Relaxed crystal structures

NaHf2ZrN4 (R3m), relaxed in r2SCAN+rVV10:
{"group": "R3m", "cell": {"a": 3.23, "c": 32.762}, "sites": [["Na", "3a", 0, 0, 0], ["Hf", "3a", 0, 0, 0.2501], ["Hf", "3a", 0, 0, 0.5001], ["Zr", "3a", 0, 0, 0.7501], ["N", "3a", 0, 0, 0.1281], ["N", "3a", 0, 0, 0.3858], ["N", "3a", 0, 0, 0.6133], ["N", "3a", 0, 0, 0.8729]]}

Zr2Tl2N (P-3m1), relaxed in r2SCAN+rVV10:
{"group": "P-3m1", "cell": {"a": 3.337, "c": 9.877}, "sites": [["N", "1a", 0, 0, 0], ["Zr", "2d", "1/3", "2/3", 0.1239], ["Tl", "2d", "1/3", "2/3", 0.627]]}

Na2ZrN2 (P-3m1), relaxed in r2SCAN+rVV10:
{"group": "P-3m1", "cell": {"a": 3.332, "c": 8.91}, "sites": [["Zr", "1a", 0, 0, 0], ["N", "2d", "1/3", "2/3", 0.1293], ["Na", "2d", "1/3", "2/3", 0.7124]]}

Na2Zr6N7 (P-3m1), relaxed in r2SCAN+rVV10:
{"group": "P-3m1", "cell": {"a": 3.256, "c": 22.11}, "sites": [["N", "1a", 0, 0, 0], ["Zr", "2d", "1/3", "2/3", 0.0606], ["N", "2d", "2/3", "1/3", 0.1189], ["Zr", "2c", 0, 0, 0.1767], ["N", "2d", "1/3", "2/3", 0.2381], ["Zr", "2d", "2/3", "1/3", 0.3017], ["N", "2c", 0, 0, 0.3481], ["Na", "2d", "1/3", "2/3", 0.4237]]}

CsZr3TiN5 (R3m), relaxed in r2SCAN+rVV10:
{"group": "R3m", "cell": {"a": 3.255, "c": 44.076}, "sites": [["Cs", "3a", 0, 0, 0], ["N", "3a", 0, 0, 0.7216], ["Zr", "3a", 0, 0, 0.4109], ["N", "3a", 0, 0, 0.1096], ["Ti", "3a", 0, 0, 0.8038], ["N", "3a", 0, 0, 0.4959], ["Zr", "3a", 0, 0, 0.1914], ["N", "3a", 0, 0, 0.8887], ["Zr", "3a", 0, 0, 0.5882], ["N", "3a", 0, 0, 0.2769]]}

CsHf3ZrN5 (R3m), relaxed in r2SCAN+rVV10:
{"group": "R3m", "cell": {"a": 3.264, "c": 44.672}, "sites": [["Cs", "3a", 0, 0, 0], ["N", "3a", 0, 0, 0.7215], ["Hf", "3a", 0, 0, 0.4096], ["N", "3a", 0, 0, 0.1077], ["Zr", "3a", 0, 0, 0.8048], ["N", "3a", 0, 0, 0.501], ["Hf", "3a", 0, 0, 0.1946], ["N", "3a", 0, 0, 0.8909], ["Hf", "3a", 0, 0, 0.5897], ["N", "3a", 0, 0, 0.2773]]}

CsHf3ZrN5 (Pm), no spin, relaxed in r2SCAN+rVV10:
{"group": "Pm", "cell": {"a": 5.559, "b": 3.272, "c": 20.078, "beta": 94.82}, "sites": [["Cs", "1a", 0, 0, 0], ["Cs", "1b", 0.4189, 0.5, 0.7372], ["N", "1a", 0.722, 0, 0.1202], ["N", "1b", 0.2134, 0.5, 0.118], ["Hf", "1a", 0.3961, 0, 0.1626], ["Hf", "1b", 0.8941, 0.5, 0.1663], ["N", "1a", 0.0898, 0, 0.2384], ["N", "1b", 0.5857, 0.5, 0.2375], ["Zr", "1a", 0.7735, 0, 0.3048], ["Zr", "1b", 0.2754, 0.5, 0.3042], ["N", "1a", 0.4592, 0, 0.3714], ["N", "1b", 0.9612, 0.5, 0.3712], ["Hf", "1a", 0.1434, 0, 0.4327], ["Hf", "1b", 0.645, 0.5, 0.4321], ["N", "1a", 0.8325, 0, 0.4978], ["N", "1b", 0.3291, 0.5, 0.4972], ["Hf", "1a", 0.5251, 0, 0.57], ["Hf", "1b", 0.0232, 0.5, 0.5735], ["N", "1a", 0.2055, 0, 0.6178], ["N", "1b", 0.6973, 0.5, 0.6157]]}

CsHf3ZrN5 (P63mc), relaxed in r2SCAN+rVV10:
{"group": "P6_3mc", "cell": {"a": 3.255, "c": 29.943}, "sites": [["Cs", "2b", "1/3", "2/3", 0], ["N", "2b", "2/3", "1/3", 0.0803], ["Hf", "2a", 0, 0, 0.1131], ["N", "2b", "1/3", "2/3", 0.1595], ["Zr", "2b", "2/3", "1/3", 0.2059], ["N", "2b", "1/3", "2/3", 0.2537], ["Hf", "2a", 0, 0, 0.291], ["N", "2b", "2/3", "1/3", 0.3358], ["Hf", "2b", "1/3", "2/3", 0.3842], ["N", "2a", 0, 0, 0.4152]]}
